Relaxed structures from a DFT study of B on Si's site at the Lomer edge dislocation in Si (Fd-3m)

They can include metastable forms and reference structures, such as a clean host or a free molecule. Learned potentials proposed many of the starting structures, and made any amorphous part.

The defect in the dipole's cell (BSi559, charge +1), relaxed in r2SCAN:
560
Lattice="19.118 -19.3038 -1.9265 19.1181 19.3038 1.9234 0 0 15.3992" pbc="T T T"
Si 29.316 -4.435 -0.198
Si 26.731 -0.614 -0.057
Si 31.904 -0.614 -0.057
Si 19.193 -17.254 -0.004
Si 17.372 -15.857 -0.008
Si 21.208 -15.866 -0.003
Si 15.895 -11.683 -0.004
Si 19.628 -11.741 -0.004
Si 23.472 -11.727 -0.003
Si 12.127 -11.561 -0.003
Si 25.451 -10.36 -0.004
Si 10.196 -10.293 -0.001
Si 14.052 -10.293 -0.002
Si 17.783 -10.318 -0.003
Si 21.551 -10.344 -0.003
Si 8.269 -6.47 0
Si 12.111 -6.469 -0.001
Si 15.824 -6.303 -0.003
Si 19.536 -6.187 -0.004
Si 23.409 -6.158 -0.006
Si 27.394 -5.988 -0.029
Si 31.238 -5.989 -0.028
Si 10.191 -5.232 0
Si 6.486 -5.018 0
Si 13.897 -5.016 -0.001
Si 17.584 -4.809 -0.003
Si 21.407 -4.802 -0.005
Si 25.308 -4.738 -0.015
Si 33.323 -4.74 -0.015
Si 8.999 -1.238 -0.001
Si 11.38 -1.238 0
Si 5.406 -0.761 -0.001
Si 14.975 -0.76 -0.002
Si 1.532 -0.709 -0.002
Si 18.854 -0.708 -0.003
Si 22.743 -0.673 -0.009
Si 35.887 -0.674 -0.009
Si 18.841 -18.595 1.922
Si 17.575 -14.497 1.918
Si 21.394 -14.495 1.922
Si 19.525 -13.112 1.92
Si 23.394 -13.131 1.922
Si 15.825 -12.997 1.921
Si 10.192 -9.013 1.924
Si 14.049 -9.009 1.923
Si 17.785 -8.98 1.921
Si 21.556 -8.951 1.921
Si 25.464 -8.915 1.914
Si 29.314 -8.913 1.918
Si 8.261 -7.745 1.925
Si 12.127 -7.744 1.924
Si 15.896 -7.618 1.923
Si 19.632 -7.557 1.921
Si 23.476 -7.563 1.918
Si 27.392 -7.452 1.899
Si 10.189 -3.988 1.925
Si 6.581 -3.717 1.925
Si 13.799 -3.715 1.923
Si 17.386 -3.452 1.921
Si 21.223 -3.431 1.92
Si 25.181 -3.343 1.913
Si 33.451 -3.346 1.914
Si 29.318 -3.126 1.863
Si 8.502 -2.471 1.924
Si 11.877 -2.471 1.925
Si 4.982 -2.093 1.925
Si 15.401 -2.091 1.924
Si 19.207 -2.049 1.923
Si 23.075 -2.022 1.919
Si 35.556 -2.024 1.919
Si 27.083 -1.899 1.913
Si 31.551 -1.9 1.913
Si 7.936 1.901 1.924
Si 12.446 1.9 1.924
Si 3.935 2.024 1.924
Si 16.451 2.022 1.923
Si 20.315 2.047 1.921
Si 24.128 2.07 1.908
Si 34.504 2.074 1.906
Si 27.631 2.46 1.917
Si 31.005 2.461 1.917
Si 10.191 3.118 1.924
Si 6.04 3.349 1.923
Si 14.344 3.346 1.925
Si 18.299 3.433 1.925
Si 22.142 3.442 1.92
Si 25.715 3.711 1.923
Si 32.921 3.713 1.919
Si 29.318 3.979 1.918
Si 8.259 7.492 1.923
Si 12.13 7.491 1.923
Si 16.036 7.572 1.924
Si 19.88 7.557 1.924
Si 23.613 7.616 1.924
Si 27.38 7.741 1.922
Si 10.195 8.938 1.921
Si 14.057 8.941 1.923
Si 17.957 8.954 1.924
Si 21.725 8.981 1.925
Si 25.458 9.008 1.923
Si 23.678 12.997 1.924
Si 16.102 13.142 1.921
Si 19.971 13.111 1.923
Si 18.103 14.498 1.922
Si 21.922 14.491 1.924
Si 19.196 -17.252 3.848
Si 21.211 -15.865 3.848
Si 17.381 -15.848 3.847
Si 15.896 -11.683 3.847
Si 19.627 -11.743 3.847
Si 23.474 -11.724 3.845
Si 12.126 -11.563 3.848
Si 25.454 -10.354 3.841
Si 10.196 -10.294 3.849
Si 14.051 -10.295 3.848
Si 17.784 -10.318 3.846
Si 21.55 -10.344 3.846
Si 8.269 -6.47 3.849
Si 12.111 -6.469 3.849
Si 15.823 -6.304 3.847
Si 19.533 -6.189 3.846
Si 23.404 -6.163 3.845
Si 27.36 -6.032 3.842
Si 31.271 -6.033 3.842
Si 10.191 -5.233 3.85
Si 13.897 -5.016 3.848
Si 17.582 -4.809 3.847
Si 21.403 -4.802 3.846
Si 25.298 -4.736 3.843
Si 33.333 -4.738 3.843
Si 29.316 -4.567 3.82
Si 8.999 -1.238 3.849
Si 11.38 -1.238 3.85
Si 5.408 -0.76 3.85
Si 14.972 -0.76 3.848
Si 1.538 -0.708 3.849
Si 18.848 -0.708 3.847
Si 22.73 -0.672 3.845
Si 35.899 -0.672 3.844
Si 26.675 -0.557 3.842
Si 31.959 -0.558 3.841
Si 7.541 0.552 3.849
Si 12.84 0.551 3.849
Si 3.598 0.672 3.849
Si 16.787 0.67 3.849
Si 20.67 0.707 3.848
Si 24.548 0.756 3.847
Si 34.087 0.758 3.844
Si 28.128 1.237 3.847
Si 30.508 1.237 3.847
Si 10.193 4.579 3.849
Si 6.169 4.747 3.848
Si 14.217 4.744 3.849
Si 18.112 4.805 3.849
Si 21.934 4.801 3.845
Si 25.611 5.012 3.847
Si 33.018 5.015 3.844
Si 29.315 5.227 3.843
Si 8.231 6.044 3.848
Si 12.155 6.042 3.848
Si 16.111 6.169 3.849
Si 19.984 6.187 3.848
Si 23.687 6.303 3.849
Si 27.397 6.466 3.846
Si 31.235 6.467 3.845
Si 17.953 10.347 3.848
Si 21.721 10.319 3.849
Si 25.454 10.292 3.848
Si 14.046 10.386 3.84
Si 16.034 11.737 3.845
Si 19.876 11.742 3.848
Si 23.61 11.682 3.849
Si 12.119 11.85 3.826
Si 22.115 15.848 3.848
Si 18.286 15.869 3.847
Si 20.301 17.253 3.847
Si 6.487 -5.018 3.85
Si 18.84 -18.595 5.773
Si 17.575 -14.497 5.776
Si 21.396 -14.493 5.773
Si 19.526 -13.111 5.774
Si 23.397 -13.126 5.772
Si 15.825 -12.996 5.772
Si 10.192 -9.013 5.774
Si 14.049 -9.009 5.773
Si 17.784 -8.98 5.771
Si 21.554 -8.952 5.771
Si 25.455 -8.926 5.772
Si 29.314 -8.921 5.772
Si 8.261 -7.745 5.775
Si 12.126 -7.744 5.774
Si 15.895 -7.618 5.773
Si 19.631 -7.557 5.772
Si 23.474 -7.564 5.772
Si 27.381 -7.475 5.772
Si 10.189 -3.988 5.774
Si 6.581 -3.717 5.775
Si 13.798 -3.715 5.773
Si 17.384 -3.453 5.772
Si 21.219 -3.432 5.771
Si 25.172 -3.344 5.771
Si 33.46 -3.346 5.772
Si 29.318 -3.12 5.772
Si 8.502 -2.471 5.774
Si 11.877 -2.471 5.775
Si 4.983 -2.092 5.775
Si 15.4 -2.09 5.774
Si 19.204 -2.049 5.774
Si 23.068 -2.021 5.772
Si 35.563 -2.022 5.772
Si 27.069 -1.898 5.772
Si 31.565 -1.898 5.772
Si 7.937 1.902 5.774
Si 12.446 1.901 5.774
Si 3.937 2.025 5.774
Si 16.448 2.023 5.774
Si 20.311 2.048 5.773
Si 24.114 2.085 5.773
Si 34.518 2.089 5.771
Si 27.632 2.469 5.772
Si 31.003 2.47 5.772
Si 10.191 3.119 5.774
Si 6.041 3.35 5.774
Si 14.343 3.347 5.775
Si 18.297 3.435 5.776
Si 22.133 3.45 5.775
Si 25.713 3.714 5.774
Si 32.923 3.717 5.771
Si 29.318 3.989 5.772
Si 8.259 7.493 5.772
Si 12.13 7.491 5.772
Si 16.033 7.576 5.772
Si 19.881 7.556 5.774
Si 23.612 7.616 5.774
Si 27.38 7.739 5.772
Si 10.195 8.938 5.77
Si 14.053 8.947 5.768
Si 17.957 8.954 5.773
Si 21.725 8.981 5.775
Si 25.458 9.006 5.773
Si 23.679 12.996 5.774
Si 16.107 13.138 5.772
Si 19.973 13.11 5.774
Si 18.107 14.499 5.773
Si 21.923 14.491 5.774
Si 19.194 -17.254 7.699
Si 17.372 -15.857 7.702
Si 21.209 -15.865 7.697
Si 15.896 -11.683 7.697
Si 19.628 -11.741 7.698
Si 23.474 -11.724 7.7
Si 12.127 -11.561 7.699
Si 25.455 -10.354 7.703
Si 10.196 -10.293 7.7
Si 14.052 -10.293 7.699
Si 17.784 -10.317 7.697
Si 21.552 -10.343 7.698
Si 8.269 -6.47 7.699
Si 12.111 -6.469 7.699
Si 15.823 -6.304 7.697
Si 19.533 -6.189 7.697
Si 23.404 -6.163 7.698
Si 27.36 -6.032 7.702
Si 31.271 -6.033 7.702
Si 10.191 -5.233 7.699
Si 6.487 -5.018 7.7
Si 13.897 -5.016 7.699
Si 17.582 -4.809 7.697
Si 21.403 -4.802 7.698
Si 25.298 -4.736 7.701
Si 33.333 -4.738 7.701
Si 29.316 -4.567 7.724
Si 8.999 -1.238 7.699
Si 11.38 -1.238 7.7
Si 5.408 -0.76 7.7
Si 14.972 -0.76 7.698
Si 1.538 -0.708 7.7
Si 18.848 -0.708 7.698
Si 22.73 -0.672 7.699
Si 35.899 -0.672 7.699
Si 26.675 -0.557 7.703
Si 31.959 -0.557 7.702
Si 7.541 0.552 7.699
Si 12.84 0.551 7.699
Si 3.598 0.672 7.699
Si 16.787 0.67 7.7
Si 20.67 0.707 7.7
Si 24.548 0.756 7.701
Si 34.087 0.758 7.698
Si 28.128 1.237 7.696
Si 30.508 1.237 7.696
Si 10.193 4.581 7.699
Si 6.17 4.748 7.699
Si 14.216 4.746 7.7
Si 18.11 4.807 7.7
Si 21.933 4.802 7.703
Si 25.611 5.012 7.7
Si 33.019 5.016 7.697
Si 29.315 5.227 7.701
Si 8.231 6.046 7.699
Si 12.155 6.045 7.699
Si 16.108 6.174 7.699
Si 19.983 6.188 7.702
Si 23.687 6.303 7.7
Si 27.397 6.466 7.699
Si 31.236 6.467 7.698
Si 17.954 10.347 7.699
Si 21.722 10.319 7.7
Si 25.454 10.292 7.698
Si 14.054 10.375 7.699
Si 16.036 11.736 7.699
Si 19.877 11.742 7.699
Si 23.611 11.682 7.699
Si 12.13 11.828 7.699
Si 22.117 15.847 7.699
Si 18.289 15.868 7.699
Si 20.303 17.254 7.698
Si 18.833 -18.597 9.624
Si 17.575 -14.496 9.623
Si 21.394 -14.495 9.622
Si 19.525 -13.111 9.622
Si 23.394 -13.131 9.622
Si 15.824 -12.997 9.622
Si 10.192 -9.012 9.624
Si 14.05 -9.008 9.623
Si 17.785 -8.979 9.622
Si 21.556 -8.95 9.623
Si 25.464 -8.915 9.631
Si 29.314 -8.913 9.627
Si 8.261 -7.744 9.625
Si 12.127 -7.743 9.624
Si 15.896 -7.617 9.623
Si 19.632 -7.557 9.623
Si 23.476 -7.563 9.626
Si 27.392 -7.452 9.645
Si 10.189 -3.988 9.624
Si 6.581 -3.717 9.625
Si 13.799 -3.715 9.623
Si 17.386 -3.452 9.622
Si 21.223 -3.431 9.623
Si 25.181 -3.343 9.629
Si 33.451 -3.346 9.63
Si 8.502 -2.471 9.624
Si 11.877 -2.471 9.625
Si 4.982 -2.093 9.625
Si 15.401 -2.091 9.623
Si 19.207 -2.049 9.624
Si 23.075 -2.023 9.625
Si 35.556 -2.024 9.625
Si 27.083 -1.899 9.631
Si 31.551 -1.9 9.631
Si 7.936 1.901 9.624
Si 12.446 1.901 9.624
Si 3.935 2.024 9.624
Si 16.45 2.022 9.624
Si 20.314 2.047 9.625
Si 24.128 2.07 9.638
Si 34.504 2.074 9.636
Si 27.631 2.461 9.626
Si 31.005 2.461 9.626
Si 10.191 3.119 9.624
Si 6.04 3.349 9.624
Si 14.344 3.347 9.625
Si 18.299 3.434 9.625
Si 22.142 3.442 9.63
Si 25.715 3.711 9.625
Si 32.921 3.713 9.621
Si 29.318 3.979 9.625
Si 8.259 7.493 9.626
Si 12.13 7.492 9.625
Si 16.033 7.576 9.627
Si 19.879 7.558 9.625
Si 23.612 7.617 9.625
Si 27.38 7.742 9.623
Si 10.195 8.938 9.628
Si 14.053 8.947 9.63
Si 17.956 8.956 9.625
Si 21.724 8.982 9.625
Si 25.458 9.008 9.624
Si 23.679 12.996 9.624
Si 16.107 13.138 9.625
Si 19.973 13.11 9.624
Si 18.107 14.499 9.625
Si 21.924 14.491 9.624
Si 29.318 -3.126 9.681
Si 19.193 -17.254 11.547
Si 17.374 -15.855 11.546
Si 21.208 -15.867 11.547
Si 15.895 -11.683 11.546
Si 19.627 -11.741 11.546
Si 23.472 -11.727 11.547
Si 12.127 -11.561 11.548
Si 25.451 -10.36 11.548
Si 10.196 -10.293 11.549
Si 14.052 -10.293 11.548
Si 17.783 -10.318 11.546
Si 21.551 -10.344 11.547
Si 8.269 -6.469 11.549
Si 12.111 -6.468 11.549
Si 15.824 -6.303 11.547
Si 19.536 -6.187 11.547
Si 23.41 -6.158 11.549
Si 10.191 -5.232 11.549
Si 13.898 -5.015 11.548
Si 17.585 -4.808 11.547
Si 21.408 -4.802 11.548
Si 8.999 -1.238 11.549
Si 11.38 -1.238 11.55
Si 5.406 -0.761 11.55
Si 14.974 -0.76 11.548
Si 18.854 -0.708 11.549
Si 7.54 0.552 11.549
Si 12.841 0.551 11.549
Si 3.595 0.671 11.549
Si 16.791 0.67 11.55
Si 20.678 0.705 11.55
Si 28.13 1.225 11.549
Si 30.507 1.225 11.549
Si 10.193 4.579 11.549
Si 6.169 4.747 11.549
Si 14.217 4.744 11.55
Si 18.112 4.805 11.549
Si 25.613 5.011 11.549
Si 33.018 5.015 11.546
Si 29.316 5.228 11.547
Si 8.231 6.044 11.55
Si 12.155 6.042 11.55
Si 16.111 6.169 11.549
Si 19.983 6.188 11.55
Si 23.688 6.302 11.55
Si 27.397 6.466 11.548
Si 31.236 6.468 11.547
Si 21.721 10.32 11.55
Si 25.454 10.293 11.548
Si 23.61 11.683 11.549
Si 22.115 15.848 11.549
Si 20.301 17.253 11.548
Si 27.394 -5.988 11.573
Si 31.238 -5.989 11.573
Si 6.486 -5.018 11.55
Si 25.308 -4.737 11.559
Si 33.323 -4.74 11.559
Si 1.532 -0.709 11.551
Si 22.743 -0.673 11.552
Si 35.887 -0.673 11.552
Si 26.731 -0.613 11.601
Si 31.904 -0.614 11.6
Si 24.583 0.729 11.564
Si 34.053 0.731 11.561
Si 21.933 4.802 11.55
Si 17.952 10.348 11.55
Si 14.046 10.386 11.557
Si 16.034 11.738 11.553
Si 19.876 11.742 11.55
Si 12.119 11.85 11.572
Si 18.286 15.869 11.55
Si 29.316 -4.435 11.743
Si 18.833 -18.597 13.471
Si 17.575 -14.496 13.47
Si 21.394 -14.495 13.471
Si 19.525 -13.111 13.471
Si 23.394 -13.131 13.472
Si 15.824 -12.997 13.471
Si 10.192 -9.012 13.473
Si 14.049 -9.008 13.472
Si 17.784 -8.98 13.471
Si 21.555 -8.951 13.471
Si 25.457 -8.925 13.472
Si 29.314 -8.912 13.472
Si 8.261 -7.744 13.474
Si 12.126 -7.743 13.474
Si 15.896 -7.617 13.472
Si 19.631 -7.557 13.471
Si 23.474 -7.565 13.472
Si 27.377 -7.466 13.472
Si 10.189 -3.987 13.474
Si 6.579 -3.716 13.475
Si 13.801 -3.714 13.473
Si 17.394 -3.451 13.471
Si 21.244 -3.428 13.471
Si 25.252 -3.323 13.471
Si 33.381 -3.325 13.472
B 29.319 -3.192 13.472
Si 8.501 -2.471 13.474
Si 11.879 -2.471 13.474
Si 4.977 -2.093 13.474
Si 15.406 -2.091 13.473
Si 19.219 -2.05 13.473
Si 23.11 -2.026 13.472
Si 27.302 -2.037 13.472
Si 31.333 -2.038 13.471
Si 35.522 -2.028 13.471
Si 7.936 1.901 13.474
Si 12.446 1.9 13.474
Si 3.935 2.024 13.474
Si 16.45 2.022 13.474
Si 20.315 2.047 13.473
Si 24.123 2.072 13.473
Si 34.508 2.075 13.47
Si 27.634 2.462 13.471
Si 31.003 2.463 13.471
Si 10.191 3.118 13.474
Si 6.04 3.349 13.473
Si 14.344 3.346 13.474
Si 18.299 3.433 13.474
Si 22.14 3.444 13.475
Si 25.715 3.709 13.473
Si 32.921 3.712 13.47
Si 29.319 3.983 13.472
Si 8.259 7.492 13.474
Si 12.13 7.491 13.474
Si 16.036 7.572 13.474
Si 19.88 7.557 13.474
Si 23.613 7.616 13.474
Si 27.38 7.741 13.472
Si 10.195 8.938 13.476
Si 14.057 8.941 13.475
Si 17.957 8.954 13.474
Si 21.725 8.981 13.475
Si 25.458 9.008 13.473
Si 23.678 12.997 13.474
Si 16.102 13.142 13.476
Si 19.971 13.112 13.475
Si 18.103 14.498 13.475
Si 21.922 14.491 13.474
Si 7.54 0.552 15.398
Si 12.841 0.551 15.399
Si 3.595 0.671 15.398
Si 16.791 0.669 15.398
Si 20.678 0.705 15.397
Si 24.583 0.729 15.383
Si 34.053 0.731 15.38
Si 28.13 1.225 15.394
Si 30.507 1.225 15.394
Si 10.193 4.579 15.398
Si 6.169 4.746 15.398
Si 14.217 4.744 15.399
Si 18.112 4.804 15.399
Si 21.933 4.802 15.398
Si 25.613 5.011 15.397
Si 33.018 5.014 15.394
Si 29.316 5.228 15.395
Si 8.231 6.043 15.398
Si 12.155 6.042 15.398
Si 16.111 6.169 15.399
Si 19.983 6.187 15.399
Si 23.688 6.302 15.399
Si 27.397 6.466 15.397
Si 31.236 6.468 15.396
Si 17.954 10.347 15.399
Si 21.722 10.319 15.399
Si 25.454 10.293 15.397
Si 14.053 10.376 15.398
Si 16.036 11.735 15.398
Si 19.877 11.741 15.399
Si 23.611 11.683 15.399
Si 12.134 11.837 15.398
Si 22.108 15.849 15.398
Si 18.265 15.872 15.398
Si 20.289 17.252 15.397
